Relaxed structures: I4/mcm KN3(112) on Fd-3m Ge(100)

2 cells of KN3(112) on 6 of Ge(100), with [11-1] along [001]; the film is strained by +2.8% and −0.9% in the plane and +0.1% along its normal. The learned potential PET-MAD placed the film on the substrate, for up to three pairs of terminations. DFT then relaxed up to 6 Å on each side of the interface, with the rest of the substrate held and the rest of the film rigid, and the same atoms of each slab alone.

The interface (96 Ge, 12 H, 28 K and 84 N atoms), relaxed in r2SCAN+rVV10:
220
Lattice="4.0008 4.0008 0 -12.0024 12.0024 0 0 0 56" pbc="T T F"
H -1.188 2.007 7.232
H 1.194 2.016 7.227
H -5.189 6.008 7.232
H -2.807 6.017 7.227
H -1.188 6.008 7.232
H 1.194 6.017 7.227
H -9.19 10.009 7.232
H -6.807 10.017 7.227
H -5.189 10.009 7.232
H -2.807 10.017 7.227
H -9.19 14.01 7.232
H -6.807 14.018 7.227
Ge 0.005 2.009 8.171
Ge -3.996 6.01 8.171
Ge 0.005 6.01 8.171
Ge -7.996 10.011 8.171
Ge -3.996 10.011 8.171
Ge -7.996 14.011 8.171
Ge 0.003 0.008 9.549
Ge -3.997 4.009 9.549
Ge 0.003 4.009 9.549
Ge -7.998 8.01 9.549
Ge -3.997 8.01 9.549
Ge -7.998 12.011 9.549
Ge -1.997 4.005 10.958
Ge 2.004 4.006 10.958
Ge -5.998 8.006 10.958
Ge -1.997 8.006 10.958
Ge -9.999 12.007 10.958
Ge -5.998 12.007 10.958
Ge -1.999 2.005 12.379
Ge 2.001 2.005 12.379
Ge -6 6.005 12.379
Ge -1.999 6.005 12.379
Ge -10.001 10.006 12.379
Ge -6 10.006 12.379
Ge 0 2 13.796
Ge -4.001 6.001 13.796
Ge 0 6.001 13.796
Ge -8.002 10.002 13.796
Ge -4.001 10.002 13.796
Ge -8.002 14.003 13.796
Ge 0 0 15.21
Ge -4.001 4.001 15.21
Ge 0 4.001 15.21
Ge -8.002 8.002 15.21
Ge -4.001 8.002 15.21
Ge -8.002 12.002 15.21
Ge -2 4.001 16.625
Ge 2 4.001 16.625
Ge -6.001 8.002 16.625
Ge -2 8.002 16.625
Ge -10.002 12.002 16.625
Ge -6.001 12.002 16.625
Ge -2 2 18.039
Ge 2 2 18.039
Ge -6.001 6.001 18.039
Ge -2 6.001 18.039
Ge -10.002 10.002 18.039
Ge -6.001 10.002 18.039
Ge 0 2 19.454
Ge -4.001 6.001 19.454
Ge 0 6.001 19.454
Ge -8.002 10.002 19.454
Ge -4.001 10.002 19.454
Ge -8.002 14.003 19.454
Ge 0 0 20.868
Ge -4.001 4.001 20.868
Ge 0 4.001 20.868
Ge -8.002 8.002 20.868
Ge -4.001 8.002 20.868
Ge -8.002 12.002 20.868
Ge -2 4.001 22.283
Ge 2 4.001 22.283
Ge -6.001 8.002 22.283
Ge -2 8.002 22.283
Ge -10.002 12.002 22.283
Ge -6.001 12.002 22.283
Ge -2 2 23.697
Ge 2 2 23.697
Ge -6.001 6.001 23.697
Ge -2 6.001 23.697
Ge -10.002 10.002 23.697
Ge -6.001 10.002 23.697
Ge -0.001 1.985 25.048
Ge -4.002 5.997 25.052
Ge -8.009 10.011 25.06
Ge 0 5.994 25.164
Ge -3.994 10.007 25.168
Ge -7.998 14 25.182
Ge 0.015 0.085 26.544
Ge 0.004 3.903 26.513
Ge -3.996 4.076 26.524
Ge -3.976 7.92 26.52
Ge -7.996 8.092 26.532
Ge -8.011 11.917 26.56
Ge -5.985 7.917 27.95
Ge -2.009 3.871 27.951
Ge 1.986 4.069 27.959
Ge -1.996 8.087 27.983
Ge -10.02 11.894 28.026
Ge -6.002 12.072 27.988
Ge -1.131 5.958 28.991
Ge -5.069 9.987 29.04
Ge -9.136 14.013 29.072
Ge 1.405 5.966 29.459
Ge -2.548 10.026 29.456
Ge -6.602 13.953 29.488
N -1.893 5.815 31.081
N -9.65 14.236 31.143
N -5.482 9.866 31.165
K -8.152 8.765 31.54
N 1.614 3.02 31.649
N -4.72 9.172 31.772
N -8.138 11.479 31.806
N -1.287 6.4 31.915
K -4.698 5.83 32.069
K -10.823 11.737 32.092
N 0.92 3.763 32.213
K -1.717 3.053 32.253
N -3.977 8.513 32.368
N -7.44 12.199 32.397
N -0.697 6.967 32.751
N -6.725 12.937 32.994
N -6.642 7.071 33.937
N -0.607 1.013 34.025
N 0.035 1.696 34.739
N -6.011 7.72 34.688
K -5.403 11.212 34.73
N -2.991 4.711 34.819
K 0.623 5.176 34.756
N -3.829 5.536 34.783
K -2.534 8.264 34.781
N -8.136 9.888 34.8
N -8.966 10.714 34.8
N -9.802 11.55 34.799
K -8.425 14.172 34.832
N -2.151 3.888 34.851
N 0.675 2.379 35.448
N -5.371 8.363 35.437
N -1.104 6.368 36.705
N -7.105 12.369 36.705
N 2.43 4.127 37.44
N 1.887 5.162 37.381
K -4.084 6.592 37.417
N -0.573 7.12 37.443
N -3.571 10.128 37.44
N -4.114 11.163 37.381
K -10.086 12.594 37.417
N -6.574 13.122 37.443
N 2.974 3.092 37.499
K -1.062 3.652 37.471
N -3.027 9.093 37.499
K -7.063 9.653 37.471
N -0.042 7.874 38.181
N -6.043 13.875 38.181
N 0.321 1.791 39.395
N -5.681 7.792 39.395
N 0.852 2.544 40.133
N -2.146 5.552 40.13
K 1.341 6.017 40.108
N -2.69 6.586 40.071
N -5.15 8.545 40.133
N -8.147 11.553 40.13
K -4.66 12.018 40.108
N -8.691 12.588 40.071
N -1.603 4.516 40.19
K -1.638 9.077 40.161
N -7.604 10.517 40.19
K -7.639 15.078 40.161
N 1.383 3.297 40.871
N -4.618 9.299 40.871
N -0.255 7.217 42.086
N -6.256 13.218 42.086
N -0.722 0.975 42.82
N -1.265 2.01 42.761
N -3.725 3.968 42.824
N -6.723 6.976 42.82
K -3.235 7.441 42.798
N -7.266 8.011 42.761
N -9.726 9.97 42.824
K -9.237 13.442 42.798
N 3.823 3.94 42.88
K -0.213 4.501 42.852
N -2.178 9.942 42.88
K -6.214 10.502 42.852
N -3.194 4.722 43.561
N -9.195 10.723 43.561
N 1.007 2.689 44.855
N -4.994 8.69 44.855
K -1.852 2.896 45.508
N -0.502 5.554 45.485
K -4.889 5.855 45.544
N -1.348 6.371 45.503
N -2.196 7.183 45.512
K -7.853 8.897 45.508
N -6.503 11.555 45.485
K -10.89 11.856 45.544
N -7.349 12.372 45.503
N -8.197 13.184 45.512
N 1.643 3.33 45.604
N -4.359 9.331 45.604
N 2.276 3.978 46.356
N -3.725 9.98 46.356
N -3.666 4.066 47.542
N -9.667 10.067 47.542
N -0.775 2.614 48.125
N -2.928 4.789 48.116
N -6.776 8.616 48.125
N -8.93 10.79 48.116
N 0.879 0.941 48.185
N 0.054 1.779 48.151
K 0.478 5.305 48.158
N -5.122 6.942 48.185
N -5.947 7.78 48.151
K -2.425 8.181 48.187
K -5.523 11.306 48.158
K -8.426 14.182 48.187
N -2.2 5.503 48.679
N -8.201 11.505 48.679

The strained slab of I4/mcm KN3(112) alone (28 K and 84 N atoms), relaxed in r2SCAN+rVV10:
112
Lattice="4.0008 4.0008 0 -12.0024 12.0024 0 0 0 30.24" pbc="T T F"
N -2.182 5.51 6.588
N -8.183 11.512 6.589
N 2.394 2.404 7.137
K -1.932 2.833 7.068
N 1.568 3.244 7.11
N 0.743 4.084 7.079
K -4.863 5.739 7.093
N -1.455 6.23 7.15
N -3.609 8.405 7.138
K -7.933 8.834 7.068
N -4.434 9.245 7.11
N -5.258 10.086 7.079
K -10.864 11.741 7.093
N -7.455 12.231 7.15
N -0.719 6.958 7.723
N -6.719 12.96 7.723
N -0.638 1.048 8.923
N -6.639 7.049 8.923
N -0.007 1.704 9.671
N -2.182 3.844 9.75
K 0.52 5.177 9.708
N -6.008 7.705 9.67
K -2.516 8.137 9.745
K -5.481 11.178 9.708
K -8.517 14.138 9.745
N -3.027 4.66 9.764
N -3.873 5.479 9.777
N -8.183 9.844 9.751
N -9.028 10.661 9.764
N -9.874 11.48 9.777
N 0.624 2.354 10.418
N -5.377 8.355 10.418
N -1.172 6.316 11.687
N -7.174 12.317 11.687
N 2.362 4.075 12.421
N 1.818 5.11 12.362
K -4.153 6.541 12.399
N -0.642 7.069 12.425
N -3.639 10.077 12.421
N -4.183 11.111 12.362
K -10.154 12.542 12.399
N -6.643 13.07 12.425
N 2.905 3.04 12.481
K -1.131 3.6 12.453
N -3.096 9.041 12.481
K -7.132 9.601 12.453
N -0.11 7.822 13.162
N -6.112 13.824 13.162
N 0.252 1.74 14.377
N -5.749 7.741 14.377
N 0.783 2.492 15.115
N -2.215 5.5 15.111
K 1.272 5.965 15.089
N -2.758 6.535 15.052
N -5.218 8.493 15.115
K -1.706 9.026 15.143
N -8.216 11.501 15.111
K -4.729 11.966 15.089
N -8.76 12.536 15.052
K -7.708 15.027 15.143
N -1.671 4.465 15.171
N -7.672 10.466 15.171
N 1.314 3.246 15.852
N -4.687 9.247 15.852
N -0.324 7.165 17.067
N -6.325 13.166 17.067
N -1.334 1.958 17.743
N -7.335 7.96 17.743
N -0.79 0.923 17.802
N -3.794 3.917 17.805
K -0.282 4.449 17.833
N -6.791 6.925 17.802
K -3.304 7.39 17.779
N -9.795 9.918 17.805
K -6.283 10.45 17.833
K -9.305 13.391 17.779
N 3.754 3.889 17.861
N -2.247 9.89 17.861
N -3.262 4.67 18.543
N -9.264 10.672 18.543
N 0.939 2.638 19.836
N -5.062 8.639 19.836
K -1.921 2.845 20.489
N -0.571 5.502 20.466
K -4.958 5.803 20.525
N -1.417 6.32 20.484
N -2.264 7.131 20.493
K -7.922 8.846 20.489
N -6.572 11.504 20.466
K -10.959 11.805 20.525
N -7.418 12.321 20.484
N -8.265 13.133 20.493
N 1.574 3.278 20.585
N -4.427 9.28 20.585
N 2.207 3.927 21.337
N -3.794 9.928 21.337
N -3.735 4.014 22.523
N -9.736 10.015 22.523
N -0.015 1.728 23.133
N -0.843 2.563 23.106
N -2.997 4.737 23.098
K 0.409 5.254 23.14
N -6.016 7.729 23.133
N -6.845 8.564 23.106
N -8.998 10.738 23.098
K -5.592 11.255 23.14
N 0.811 0.89 23.167
N -5.19 6.891 23.167
K -2.494 8.13 23.169
K -8.495 14.131 23.169
N -2.268 5.452 23.661
N -8.27 11.453 23.661
